Relaxed point defects in HgK3Pd8 (P3m1)

Each is one defect in a periodic cell, named by the atoms that it adds and removes. Nearby atoms may have rearranged, and its site needn't be the most stable one. Unless it was free, the lattice is the bulk crystal's, which may come from another functional.

One interstitial H atom (HHgK3Pd8), relaxed in r2SCAN with the lattice free:
13
Lattice="2.8224 4.7608 0.1098 2.8224 -4.7607 -0.1099 -0.0001 -0.2069 -8.9699" pbc="T T T"
Hg 2.822 -2.112 -8.812
Pd 1.333 0.725 -6.887
Pd 4.31 0.725 -6.887
Pd 2.822 3.117 -6.718
H 2.822 1.39 -6.254
K 2.822 -1.67 -5.252
Pd 2.822 4.601 -4.39
K 2.822 1.418 -3.826
Pd 2.822 -3.361 -2.397
Pd 1.411 -0.981 -2.238
Pd 4.232 -0.981 -2.239
K 2.822 1.389 -0.591
Pd 2.822 4.677 0.038
